Relaxed structures: Fddd Sc2Te3(001) on Ia-3 Pr2O3(110)

4 cells of Sc2Te3(001) on 2 of Pr2O3(110), with [010] along [001]; the film is strained by −4.0% and −4.0% in the plane and +2.4% along its normal. The learned potential PET-MAD placed the film on the substrate, for up to three pairs of terminations. DFT then relaxed up to 6 Å on each side of the interface, with the rest of the substrate held and the rest of the film rigid, and the same atoms of each slab alone.

The interface (120 O, 80 Pr, 64 Sc and 96 Te atoms), relaxed in r2SCAN+rVV10:
360
Lattice="6.4756 9.1578 0 -12.9511 9.1578 0 0 0 57.6" pbc="T T F"
O 0.867 4.52 6.876
Pr -8.258 9.441 6.92
Pr 1.456 9.441 6.92
O -8.866 11.679 6.938
O 0.847 11.679 6.938
O -2.37 13.678 6.876
O -2.651 6.357 7.066
Pr -4.807 6.928 7.137
O -7.085 7.421 7.138
O 2.628 7.421 7.138
O -5.889 15.515 7.066
Pr -8.045 16.085 7.137
Pr 1.647 2.365 7.154
Pr -1.591 11.523 7.154
Pr -1.375 4.418 7.322
Pr -4.613 13.576 7.322
O -0.674 2.063 7.401
O -3.912 11.221 7.401
O -10.396 9.203 7.482
O -0.683 9.203 7.482
Pr -7.924 5.714 8.67
Pr 1.79 5.714 8.67
O -5.433 5.608 8.869
O -4.131 8.238 8.851
O 5.583 8.238 8.851
O -7.382 10.067 8.933
O 2.331 10.067 8.933
O -8.67 14.766 8.869
Pr -1.758 7.761 8.973
Pr -4.996 16.919 8.973
Pr -8.25 12.398 9.066
Pr 1.463 12.398 9.066
O 2.217 3.319 9.194
O -2.652 3.578 9.168
O -0.553 5.709 9.156
O -1.02 12.477 9.194
O -5.89 12.736 9.168
O -3.791 14.867 9.156
Pr -1.752 1.298 9.289
Pr -4.99 10.456 9.289
O -7.513 6.82 10.833
O 2.2 6.82 10.833
O -10.489 9.086 10.771
O -0.776 9.086 10.771
Pr -5.032 6.99 10.86
Pr 4.681 6.99 10.86
O -0.522 2.432 11.003
O -3.759 11.59 11.003
Pr -1.594 4.591 11.071
O -2.681 6.737 11.122
Pr -8.093 9.174 11.084
Pr 1.621 9.174 11.084
Pr -4.831 13.749 11.071
O -5.919 15.895 11.122
Pr -11.139 11.337 11.287
Pr -1.426 11.337 11.287
O -8.676 11.52 11.286
O 1.038 11.52 11.286
O -5.668 9.204 11.371
O 4.045 9.204 11.371
Pr -11.138 7.876 12.848
Pr -1.425 7.876 12.848
O -2.707 3.417 12.92
O -5.43 5.888 12.936
O -5.945 12.575 12.92
O -8.667 15.046 12.936
O -0.531 5.571 13.018
O -3.769 14.729 13.018
Pr -1.425 1.419 13.085
Pr -7.9 5.998 13.085
Pr 1.813 5.998 13.085
Pr -4.663 10.577 13.085
O 2.192 3.646 13.153
O -8.828 8.291 13.235
O 0.886 8.291 13.235
O -1.046 12.804 13.153
Pr -5.051 3.571 13.323
O -12.065 10.034 13.251
O -2.352 10.034 13.251
Pr -8.289 12.729 13.323
Pr -1.813 4.716 14.83
O -5.59 9.149 14.753
O 4.124 9.149 14.753
Pr -5.051 13.874 14.83
O -2.462 7.107 14.851
O -5.7 16.265 14.851
O -8.938 11.14 14.97
O 0.775 11.14 14.97
Pr 1.619 2.289 15.068
Pr -4.857 6.868 15.068
Pr 4.857 6.868 15.068
Pr -1.619 11.447 15.068
O -0.775 2.597 15.166
O -4.013 11.755 15.166
O -7.251 6.63 15.286
O 2.462 6.63 15.286
Pr -7.9 9.021 15.306
Pr 1.813 9.021 15.306
O -4.124 4.588 15.384
O -7.361 13.746 15.384
Pr -1.425 1.008 16.813
Pr -4.663 10.165 16.813
O 2.352 3.703 16.885
O -0.886 5.446 16.901
O -0.886 12.861 16.885
O -4.124 14.604 16.901
O -11.905 10.091 16.983
O -2.192 10.091 16.983
Pr -1.813 7.739 17.051
O -9.183 8.165 17.119
O 0.531 8.165 17.119
Pr -8.289 12.318 17.051
Pr 1.425 12.318 17.051
Pr -5.051 16.896 17.051
O -4.284 7.848 17.201
O 5.43 7.849 17.201
O -7.006 10.32 17.216
O 2.707 10.32 17.216
Pr -8.289 5.861 17.288
Pr 1.425 5.861 17.288
O -4.013 4.51 18.718
O -7.251 13.668 18.718
O -1.046 2.242 18.816
Pr 1.425 2.427 18.796
O -4.284 11.4 18.816
Pr -1.813 11.585 18.796
O -7.006 7.003 18.936
O 2.707 7.003 18.936
Pr -1.619 4.579 19.034
Pr -8.094 9.158 19.034
Pr 1.619 9.158 19.034
Pr -4.857 13.737 19.034
O -9.183 11.312 19.132
O 0.531 11.312 19.132
O 0.775 4.648 19.349
Pr -4.663 6.731 19.271
O -2.192 6.916 19.251
O -2.463 13.806 19.349
Pr -7.9 15.889 19.271
O -5.43 16.074 19.251
O 0.496 7.976 20.834
O -11.91 10.432 20.85
Pr 1.79 12.449 20.815
O -9.183 8.033 20.926
O -2.156 10.493 20.923
Pr -7.888 12.461 20.857
Pr -1.446 1.4 20.988
Pr -7.899 5.984 21.019
Pr 1.808 5.991 21.02
O -4.264 8.236 21.039
O -7.003 10.138 20.993
O 2.696 10.135 20.952
Pr -4.656 10.585 21.025
O -5.632 5.455 21.094
O 5.415 8.23 21.065
O -5.554 12.896 21.112
O -2.352 3.717 21.155
Pr -1.832 8.16 21.247
O -8.822 14.642 21.197
Pr -5.1 17.31 21.257
O 0.863 4.589 22.751
Pr -8.332 9.268 22.777
Pr 1.404 9.258 22.779
O -8.996 11.56 22.793
O 0.731 11.589 22.792
O -2.24 13.706 22.756
O -2.424 6.599 22.97
Pr -4.897 6.822 22.992
O -5.812 15.818 22.997
Pr 1.589 2.278 23.054
Pr 4.744 6.904 23.057
O 2.37 7.145 23.096
O -7.258 7.242 23.143
Pr -1.613 11.444 23.059
O -0.774 1.882 23.219
Pr -1.476 4.456 23.197
O -3.934 11.223 23.222
Pr -4.728 13.61 23.222
O -10.635 9.11 23.408
O -0.933 9.121 23.436
O -6.289 12.254 24.143
O -5.64 5.093 24.221
O -8.862 14.411 24.382
O -2.835 3.378 24.551
O -4.147 8.404 24.553
Pr -7.898 5.619 24.719
O 2.482 9.964 24.692
Pr 1.81 5.504 24.751
Pr -1.97 7.804 24.928
O -3.772 14.992 24.863
O 2.134 3.266 25.037
Pr 1.462 12.228 24.955
Pr -8.434 12.329 24.996
Pr -5.009 16.837 24.951
Pr -5.101 10.444 25.05
Pr 4.57 10.476 25.114
O -0.822 5.6 25.445
O 5.461 7.961 25.417
O -7.426 9.912 25.528
O -1.138 12.355 25.477
Sc -0.959 5.336 27.346
Sc 5.272 7.706 27.336
Te 0.579 0.902 27.406
Te 0.595 7.822 27.357
Sc -7.59 9.82 27.441
Te -2.841 9.903 27.43
Sc -1.259 12.287 27.391
Te -5.939 5.438 27.511
Te -9.262 7.552 27.465
Te -5.973 12.332 27.538
Te -2.766 3.116 27.637
Te 3.684 5.357 27.565
Te -2.73 6.53 29.411
Te 0.485 11.101 29.443
Te -5.992 15.672 29.445
Sc -10.851 8.806 29.534
Sc -1.103 8.795 29.484
Te 3.68 8.888 29.498
Te -9.257 11.116 29.476
Sc -1.079 1.936 29.571
Te 0.585 4.198 29.553
Sc -7.625 6.48 29.564
Sc 2.082 6.572 29.57
Te -5.929 8.724 29.561
Sc -4.412 11.084 29.607
Sc -7.631 13.396 29.604
Te -2.856 13.424 29.563
Sc -4.408 4.264 29.663
Sc -1.129 5.393 31.614
Sc 5.343 7.68 31.612
Sc -7.624 9.946 31.628
Te -2.766 9.873 31.645
Sc -1.147 12.228 31.624
Te 0.529 0.856 31.667
Te -2.759 3.034 31.693
Te 3.688 5.345 31.681
Te -6.005 5.452 31.722
Te -9.274 7.607 31.656
Te 0.489 7.761 31.662
Te -5.989 12.306 31.699
Sc -4.372 4.235 33.777
Te 0.463 4.174 33.755
Sc 2.104 6.524 33.777
Te -2.727 6.585 33.755
Sc -10.847 8.814 33.777
Te -6.013 8.753 33.755
Te 3.748 8.874 33.755
Te 0.463 11.042 33.755
Sc -4.372 11.103 33.777
Te -9.203 11.164 33.755
Te -2.727 13.453 33.755
Te -6.013 15.621 33.755
Sc -1.133 5.377 35.846
Sc 5.343 7.666 35.846
Sc -7.608 9.956 35.846
Sc -1.132 12.245 35.846
Te 0.45 0.827 35.865
Te -2.72 3.065 35.868
Sc 2.104 3.089 35.888
Te -6.026 5.406 35.865
Te 3.756 5.354 35.868
Te -9.195 7.644 35.868
Sc -4.371 7.668 35.888
Te 0.45 7.695 35.865
Te -2.72 9.933 35.868
Sc 2.104 9.957 35.888
Te -6.026 12.274 35.865
Sc -4.371 14.536 35.888
Sc -4.371 4.238 37.957
Te 0.437 4.193 37.98
Sc 2.105 6.527 37.957
Te -2.7 6.566 37.98
Sc -10.847 8.817 37.957
Te -6.039 8.772 37.98
Te 3.776 8.855 37.98
Te -9.175 11.144 37.98
Sc -4.371 11.106 37.957
Te 0.436 11.062 37.98
Te -2.7 13.434 37.98
Te -6.039 15.641 37.98
Te 0.438 0.757 40.085
Te -2.705 3.133 40.086
Sc 2.103 3.091 40.105
Te -6.037 5.336 40.085
Te 3.771 5.422 40.086
Te 0.438 7.625 40.085
Te -9.18 7.712 40.086
Sc -4.373 7.67 40.105
Te -2.705 10.001 40.086
Sc 2.103 9.959 40.105
Te -6.037 12.204 40.085
Sc -4.373 14.538 40.105
Sc -1.135 1.942 42.216
Sc -4.373 4.233 42.178
Te 0.449 4.259 42.197
Sc -7.61 6.521 42.216
Te -2.72 6.498 42.196
Sc 2.103 6.522 42.178
Sc -10.848 8.812 42.178
Te -6.027 8.838 42.197
Sc -1.135 8.811 42.216
Te 3.756 8.788 42.196
Te -9.195 11.077 42.196
Sc -4.373 11.101 42.178
Te 0.449 11.128 42.197
Sc -7.61 13.39 42.216
Te -2.719 13.367 42.196
Te -6.027 15.707 42.197
Te 0.462 0.736 44.311
Te -2.729 3.15 44.309
Sc 2.102 3.087 44.286
Te -6.013 5.315 44.311
Te 3.747 5.439 44.309
Te 0.462 7.604 44.311
Te -9.205 7.729 44.309
Sc -4.374 7.666 44.286
Te -2.729 10.018 44.309
Sc 2.102 9.955 44.286
Te -6.014 12.183 44.311
Sc -4.374 14.534 44.286
Sc -1.133 1.944 46.35
Sc -7.609 6.523 46.35
Sc -1.133 8.812 46.35
Sc -7.609 13.391 46.35
Te 0.506 4.28 46.414
Te -2.773 6.479 46.416
Te 3.703 8.768 46.416
Te -5.97 8.859 46.414
Te -9.248 11.057 46.416
Te 0.506 11.149 46.414
Te -2.773 13.347 46.416
Te -5.969 15.728 46.414
Te -2.867 3.173 48.366
Te -5.874 5.29 48.363
Te 3.609 5.463 48.366
Te 0.602 7.58 48.363
Te -9.342 7.752 48.366
Te -12.35 9.869 48.363
Te -2.867 10.042 48.366
Te -5.874 12.159 48.363
Sc 2.106 3.088 48.582
Sc -1.131 5.376 48.604
Sc -4.369 7.667 48.582
Sc 5.344 7.665 48.604
Sc -7.607 9.955 48.604
Sc 2.106 9.956 48.582
Sc -1.131 12.244 48.604
Sc -4.369 14.535 48.582
Sc -1.128 1.943 50.14
Sc -7.604 6.522 50.14
Sc -1.128 8.812 50.14
Sc -7.604 13.391 50.14
Te 0.443 4.163 50.709
Te -2.706 6.591 50.702
Te -6.033 8.742 50.709
Te 3.77 8.881 50.702
Te 0.443 11.031 50.709
Te -9.181 11.17 50.702
Te -2.706 13.46 50.702
Te -6.033 15.61 50.709

The strained slab of Fddd Sc2Te3(001) alone (64 Sc and 96 Te atoms), relaxed in r2SCAN+rVV10:
160
Lattice="6.4756 9.1578 0 -12.9511 9.1578 0 0 0 38.4" pbc="T T F"
Te 0.44 0.727 7.511
Te -2.694 3.164 7.512
Te -6.035 5.305 7.511
Te 3.781 5.453 7.512
Te 0.44 7.595 7.511
Te -9.17 7.743 7.512
Te -2.694 10.033 7.512
Te -6.035 12.174 7.511
Sc -1.127 5.38 8.03
Sc 5.349 7.669 8.03
Sc -7.603 9.959 8.03
Sc -1.127 12.248 8.03
Sc -1.127 1.945 9.617
Sc -4.365 4.235 9.645
Sc -7.603 6.524 9.616
Sc 2.111 6.524 9.645
Sc -10.841 8.814 9.645
Sc -1.127 8.814 9.617
Sc -4.365 11.103 9.645
Sc -7.603 13.393 9.617
Te 0.598 4.151 9.83
Te -2.852 6.607 9.831
Te -5.877 8.731 9.83
Te 3.624 8.896 9.831
Te 0.598 11.02 9.83
Te -9.327 11.186 9.831
Te -2.852 13.475 9.831
Te -5.877 15.599 9.83
Te 0.518 0.849 11.8
Te -2.771 3.041 11.8
Te 3.704 5.33 11.799
Te -5.958 5.428 11.8
Te -9.246 7.62 11.799
Te 0.518 7.717 11.799
Te -2.771 9.909 11.799
Te -5.958 12.296 11.8
Sc -1.126 5.378 11.865
Sc 5.349 7.668 11.865
Sc -7.602 9.957 11.865
Sc -1.126 12.247 11.865
Sc -4.365 4.234 13.944
Te 0.469 4.173 13.922
Sc 2.111 6.523 13.944
Te -2.721 6.583 13.922
Sc -10.841 8.812 13.944
Te -6.006 8.752 13.922
Te 3.755 8.873 13.922
Te 0.47 11.041 13.922
Sc -4.365 11.102 13.944
Te -9.196 11.162 13.922
Te -2.72 13.452 13.922
Te -6.006 15.62 13.922
Te 0.456 0.826 16.033
Te -2.713 3.064 16.036
Te -6.019 5.405 16.033
Sc -1.126 5.376 16.013
Te 3.763 5.353 16.036
Te -9.189 7.643 16.036
Te 0.456 7.694 16.033
Sc 5.35 7.665 16.013
Te -2.713 9.932 16.036
Sc -7.601 9.955 16.013
Sc -1.126 12.244 16.013
Te -6.019 12.273 16.033
Sc 2.111 3.088 16.055
Sc -4.365 7.667 16.055
Sc 2.111 9.956 16.055
Sc -4.365 14.535 16.055
Sc -4.364 4.237 18.124
Te 0.443 4.192 18.148
Sc 2.111 6.526 18.124
Te -2.693 6.564 18.148
Sc -10.84 8.816 18.124
Te -6.032 8.771 18.148
Te 3.782 8.854 18.148
Te -9.169 11.143 18.148
Sc -4.364 11.105 18.124
Te 0.443 11.06 18.148
Te -2.693 13.433 18.148
Te -6.032 15.639 18.148
Te 0.445 0.756 20.252
Te -2.698 3.132 20.254
Sc 2.11 3.09 20.273
Te -6.031 5.335 20.252
Te 3.777 5.421 20.254
Te 0.445 7.624 20.252
Te -9.174 7.71 20.254
Sc -4.366 7.669 20.273
Te -2.698 10 20.254
Sc 2.11 9.958 20.273
Te -6.031 12.203 20.252
Sc -4.366 14.537 20.273
Sc -4.366 4.232 22.346
Sc 2.11 6.521 22.346
Sc -10.842 8.811 22.346
Sc -4.366 11.1 22.346
Sc -1.128 1.941 22.384
Te 0.455 4.258 22.364
Sc -7.604 6.52 22.384
Te -2.713 6.497 22.364
Te -6.02 8.837 22.364
Sc -1.128 8.81 22.384
Te 3.763 8.787 22.364
Te -9.188 11.076 22.364
Te 0.455 11.127 22.364
Sc -7.604 13.389 22.384
Te -2.713 13.365 22.364
Te -6.02 15.705 22.364
Te 0.469 0.735 24.479
Te -2.723 3.149 24.477
Sc 2.108 3.086 24.454
Te -6.007 5.314 24.479
Te 3.753 5.438 24.477
Te 0.469 7.603 24.479
Te -9.198 7.728 24.477
Sc -4.367 7.665 24.454
Te -2.723 10.017 24.477
Sc 2.108 9.954 24.454
Te -6.007 12.182 24.479
Sc -4.367 14.533 24.454
Sc -1.126 1.943 26.517
Sc -7.602 6.521 26.517
Sc -1.126 8.811 26.517
Sc -7.602 13.39 26.517
Te 0.513 4.279 26.582
Te -2.766 6.477 26.584
Te 3.709 8.767 26.584
Te -5.963 8.858 26.582
Te -9.242 11.056 26.584
Te 0.513 11.148 26.582
Te -2.766 13.346 26.584
Te -5.963 15.726 26.582
Te -2.86 3.172 28.534
Te -5.867 5.289 28.531
Te 3.616 5.462 28.534
Te 0.608 7.579 28.531
Te -9.336 7.751 28.534
Te -12.343 9.868 28.531
Te -2.86 10.04 28.534
Te -5.867 12.158 28.531
Sc 2.113 3.087 28.75
Sc -1.125 5.375 28.772
Sc -4.363 7.665 28.75
Sc 5.351 7.664 28.772
Sc -7.6 9.954 28.772
Sc 2.113 9.955 28.75
Sc -1.125 12.243 28.772
Sc -4.363 14.534 28.75
Sc -1.121 1.942 30.308
Sc -7.597 6.521 30.308
Sc -1.121 8.811 30.308
Sc -7.597 13.389 30.308
Te 0.449 4.162 30.876
Te -2.699 6.59 30.87
Te -6.026 8.741 30.876
Te 3.777 8.88 30.87
Te 0.449 11.03 30.876
Te -9.175 11.169 30.87
Te -2.699 13.459 30.87
Te -6.026 15.609 30.876

The interface (120 O, 80 Pr, 64 Sc and 96 Te atoms), relaxed in r2SCAN+rVV10:
360
Lattice="6.4756 9.1578 0 -12.9511 9.1578 0 0 0 57.6" pbc="T T F"
Pr 1.831 5.555 6.773
O -7.443 10.045 6.85
O 2.271 10.045 6.85
Pr -1.407 14.713 6.773
O -5.553 5.484 6.948
O -3.912 8.458 6.873
O 5.801 8.458 6.873
O -8.791 14.642 6.948
Pr -1.797 7.779 6.998
Pr -8.306 12.313 7.008
Pr 1.408 12.313 7.008
Pr -5.035 16.937 6.998
O -0.451 5.91 7.069
O -3.688 15.068 7.069
O 2.131 3.393 7.174
Pr -5.161 10.419 7.192
Pr 4.552 10.419 7.192
O -1.107 12.551 7.174
O -2.844 3.48 7.28
O -6.082 12.637 7.28
O -10.531 9.1 8.545
O -0.818 9.1 8.545
Pr -5.01 6.978 8.6
Pr 4.704 6.978 8.6
O -7.52 6.778 8.692
O 2.193 6.778 8.692
O -0.578 2.376 8.841
Pr -1.568 4.563 8.836
O -3.816 11.533 8.841
Pr -4.806 13.721 8.836
O -2.627 6.776 8.923
Pr -8.118 9.155 8.903
Pr 1.596 9.155 8.903
O -5.865 15.933 8.923
O -5.731 9.26 9.177
O 3.983 9.26 9.177
Pr -11.202 11.351 9.157
Pr -1.489 11.351 9.157
O -8.711 11.514 9.152
O 1.002 11.514 9.152
Pr -1.449 7.882 10.733
Pr -4.687 17.04 10.733
O -2.682 3.436 10.77
O -5.403 5.918 10.762
O -5.92 12.594 10.77
O -8.641 15.076 10.762
Pr -1.466 1.405 10.93
O -0.545 5.603 10.873
Pr -7.908 5.985 10.943
Pr 1.805 5.985 10.943
Pr -4.703 10.563 10.93
O -3.783 14.761 10.873
O 2.204 3.648 11.022
O -1.033 12.806 11.022
O -8.848 8.288 11.08
O 0.865 8.288 11.08
O -12.084 10.046 11.09
O -2.37 10.046 11.09
Pr -5.024 3.571 11.151
Pr -8.262 12.729 11.151
O -5.59 9.149 12.634
O 4.124 9.149 12.634
Pr -1.813 4.716 12.711
O -2.462 7.107 12.732
Pr -5.051 13.874 12.711
O -5.7 16.265 12.732
Pr 1.619 2.289 12.949
Pr -4.857 6.868 12.949
Pr 4.857 6.868 12.949
O -8.938 11.14 12.851
O 0.775 11.14 12.851
Pr -1.619 11.447 12.949
O -0.775 2.597 13.047
O -4.013 11.755 13.047
O -7.251 6.63 13.166
O 2.462 6.63 13.166
Pr -7.9 9.021 13.187
Pr 1.813 9.021 13.187
O -4.124 4.588 13.264
O -7.361 13.746 13.264
Pr -1.425 1.008 14.694
Pr -4.663 10.165 14.694
O 2.352 3.703 14.766
O -0.886 5.446 14.782
O -0.886 12.861 14.766
O -4.124 14.604 14.782
Pr -1.813 7.739 14.932
O -11.905 10.091 14.864
O -2.192 10.091 14.864
Pr -8.289 12.318 14.932
Pr 1.425 12.318 14.932
Pr -5.051 16.896 14.932
O -9.183 8.165 14.999
O 0.531 8.165 14.999
O -4.284 7.848 15.082
O 5.43 7.849 15.082
O -7.006 10.32 15.097
O 2.707 10.32 15.097
Pr -8.289 5.861 15.169
Pr 1.425 5.861 15.169
O -4.013 4.51 16.599
O -7.251 13.668 16.599
O -1.046 2.242 16.697
Pr 1.425 2.427 16.677
O -4.284 11.4 16.697
Pr -1.813 11.585 16.677
O -7.006 7.003 16.816
O 2.707 7.003 16.816
Pr -1.619 4.579 16.915
Pr -8.094 9.158 16.915
Pr 1.619 9.158 16.915
Pr -4.857 13.737 16.915
O -9.183 11.312 17.013
O 0.531 11.312 17.013
O -2.192 6.916 17.132
O -5.43 16.074 17.132
O 0.775 4.648 17.23
Pr -4.663 6.731 17.152
O -2.463 13.806 17.23
Pr -7.9 15.889 17.152
Pr -4.663 3.297 18.66
O -9.183 7.996 18.732
O 0.531 7.996 18.732
O -11.905 10.467 18.747
O -2.192 10.467 18.747
Pr -7.9 12.455 18.66
O -7.006 10.15 18.829
O 2.707 10.15 18.829
Pr -1.425 1.419 18.897
Pr -7.9 5.998 18.897
Pr 1.813 5.998 18.897
Pr -4.663 10.577 18.897
O -2.352 3.712 19.047
O -4.284 8.225 18.965
O 5.43 8.225 18.965
O -5.59 12.87 19.047
O -5.59 5.455 19.063
Pr -11.526 8.15 19.135
Pr -1.813 8.15 19.135
O -8.828 14.613 19.063
O 0.853 4.555 20.542
O -8.963 11.658 20.635
O -2.376 13.728 20.584
Pr -8.292 9.298 20.664
Pr 1.416 9.31 20.665
O 0.789 11.733 20.721
O -2.463 6.553 20.806
O -5.678 15.722 20.818
Pr 1.597 2.261 20.912
Pr -4.858 6.858 20.875
O -7.238 7.174 20.933
O 2.491 7.211 20.947
Pr -1.616 11.428 20.922
Pr -8.073 16.042 20.893
O -0.817 2.013 21.082
Pr -1.425 4.409 21.122
O -0.895 9.175 21.12
O -4.042 11.2 21.107
Pr -4.655 13.61 21.113
O -10.615 9.124 21.182
Pr -7.88 5.642 22.633
Pr 1.842 5.609 22.585
O -5.427 5.504 22.8
O 5.634 8.211 22.841
O -4.207 8.288 22.773
O -7.331 10.081 22.754
O 2.269 10.077 22.809
O -8.628 14.731 22.814
Pr -1.821 7.723 22.9
Pr 1.41 12.323 22.939
Pr -8.28 12.374 22.85
Pr -5.004 16.937 22.935
O 2.273 3.33 22.954
O -2.726 3.6 23.016
O -0.503 5.726 23.046
O -5.927 12.827 23.013
Pr -5.027 10.455 23.104
O -0.963 12.456 23.091
Pr -1.773 1.27 23.189
O -3.8 14.884 23.151
O -0.692 9.377 24.114
O -7.41 7.212 24.191
O -10.4 9.365 24.177
O -0.288 2.628 24.264
O -3.593 11.785 24.313
O 2.25 6.959 24.395
O -2.816 6.521 24.623
Pr -5.057 7.02 24.576
Pr -1.587 4.592 24.724
Pr 4.598 7.07 24.66
Pr 1.642 9.073 24.829
Pr -8.148 9.291 24.831
Pr -4.819 13.658 24.774
Pr -11.039 11.367 24.944
O -8.705 11.605 24.939
O 3.949 9.203 25.044
Pr -1.469 11.246 24.978
O -5.732 16.046 25.385
O -5.572 9.402 25.463
O 0.973 11.691 25.487
Sc -5.36 9.545 27.346
Sc -5.51 16.341 27.258
Sc 1.204 11.833 27.384
Te -0.391 2.797 27.492
Te -3.642 5.02 27.501
Te -7.023 7.131 27.522
Te -3.65 11.898 27.537
Te -7.131 13.924 27.459
Te 2.695 7.129 27.612
Te -0.487 9.401 27.61
Te -10.231 9.475 27.594
Sc 1.146 4.966 28.232
Te -3.695 8.385 29.54
Te 5.917 8.414 29.509
Te 2.847 10.637 29.538
Te -6.992 10.668 29.546
Te -0.474 12.984 29.543
Te -3.766 15.231 29.483
Sc -5.331 6.117 29.576
Sc -8.557 8.328 29.639
Sc -5.371 12.963 29.565
Sc -2.13 3.822 29.665
Sc 1.174 8.422 29.703
Sc -11.826 10.632 29.657
Sc -2.081 10.69 29.654
Sc -8.525 15.228 29.665
Te -0.616 6.215 29.913
Te -10.057 12.83 29.896
Te -10.18 9.544 31.748
Sc -5.335 9.526 31.685
Sc 1.15 11.836 31.701
Te -3.701 11.878 31.737
Sc -5.341 16.372 31.68
Te -0.528 2.579 31.764
Te -3.707 5.021 31.755
Te -6.972 7.161 31.754
Te 2.815 7.29 31.784
Te -0.483 9.499 31.778
Te -6.952 14.026 31.762
Sc 1.139 4.938 31.863
Sc -2.098 3.802 33.879
Te -0.453 6.152 33.857
Te -3.739 8.32 33.857
Sc -8.573 8.381 33.879
Te 2.737 10.609 33.857
Te -6.929 10.731 33.857
Sc -2.098 10.67 33.879
Te -10.214 12.899 33.857
Te -0.453 13.02 33.857
Sc -8.573 15.249 33.879
Te -3.739 15.188 33.857
Te -6.929 17.599 33.857
Sc 1.141 4.944 35.948
Sc -5.334 9.523 35.948
Sc 1.141 11.813 35.948
Sc -5.334 16.392 35.948
Te -0.446 2.632 35.97
Te -3.752 4.973 35.967
Te -6.921 7.211 35.97
Sc -2.097 7.235 35.99
Te 2.724 7.263 35.967
Te -0.446 9.501 35.97
Sc 4.378 9.525 35.99
Te -10.227 9.552 35.967
Sc -8.573 11.814 35.99
Te -3.752 11.842 35.967
Te -6.921 14.079 35.97
Sc -2.097 14.104 35.99
Sc -2.097 3.805 38.059
Te -0.426 6.133 38.082
Te -3.765 8.339 38.082
Sc -8.573 8.384 38.059
Te 2.711 10.629 38.082
Te -6.902 10.712 38.082
Sc -2.097 10.674 38.059
Te -10.241 12.918 38.082
Te -0.426 13.001 38.082
Te -3.765 15.208 38.082
Sc -8.573 15.252 38.059
Te -6.902 17.58 38.082
Te -0.431 2.7 40.188
Te -3.763 4.903 40.187
Sc -2.099 7.237 40.207
Te 2.712 7.193 40.187
Te -6.906 7.279 40.188
Te -10.239 9.482 40.187
Sc 4.377 9.527 40.207
Te -0.431 9.569 40.188
Sc -8.574 11.816 40.207
Te -3.763 11.772 40.187
Te -6.906 14.147 40.188
Sc -2.099 14.106 40.207
Sc -2.099 3.8 42.28
Sc -5.336 6.089 42.318
Te -0.446 6.066 42.298
Sc -8.574 8.379 42.28
Te -3.753 8.405 42.299
Sc 1.139 8.378 42.318
Te -6.921 10.645 42.298
Sc -11.812 10.668 42.318
Sc -2.099 10.669 42.28
Te 2.723 10.695 42.299
Te -0.446 12.934 42.298
Te -10.229 12.984 42.299
Sc -5.336 12.957 42.318
Sc -8.574 15.248 42.28
Te -3.753 15.274 42.299
Te -6.921 17.513 42.298
Te -0.455 2.717 44.411
Te -3.74 4.882 44.413
Sc -2.1 7.233 44.388
Te 2.736 7.172 44.413
Te -6.931 7.296 44.411
Te -10.215 9.461 44.413
Sc 4.376 9.522 44.388
Te -0.455 9.585 44.411
Sc -8.575 11.812 44.388
Te -3.74 11.751 44.413
Sc -2.1 14.101 44.388
Te -6.931 14.165 44.411
Te -0.499 6.046 46.518
Sc -5.335 6.09 46.452
Te -3.695 8.427 46.516
Sc 1.141 8.379 46.452
Te -6.974 10.625 46.518
Sc -11.81 10.669 46.452
Te 2.78 10.716 46.516
Te -0.499 12.914 46.518
Te -10.171 13.005 46.516
Sc -5.335 12.958 46.452
Te -3.695 15.295 46.516
Te -6.974 17.493 46.518
Te -0.593 2.741 48.468
Te -3.6 4.858 48.465
Te 2.876 7.147 48.465
Te -7.068 7.32 48.468
Te -10.075 9.437 48.465
Te -0.593 9.609 48.468
Te -3.6 11.726 48.465
Te -7.068 14.188 48.468
Sc 1.143 4.943 48.706
Sc -2.095 7.234 48.684
Sc -5.333 9.522 48.706
Sc 4.38 9.523 48.684
Sc -8.571 11.813 48.684
Sc 1.142 11.812 48.706
Sc -2.095 14.102 48.684
Sc -5.333 16.391 48.706
Sc -5.33 6.09 50.242
Sc 1.146 8.379 50.242
Sc -11.805 10.668 50.242
Sc -5.329 12.958 50.242
Te -0.432 6.159 50.804
Te -3.759 8.309 50.811
Te 2.717 10.599 50.811
Te -6.907 10.738 50.804
Te -10.234 12.888 50.811
Te -0.432 13.027 50.804
Te -3.759 15.178 50.811
Te -6.907 17.606 50.804
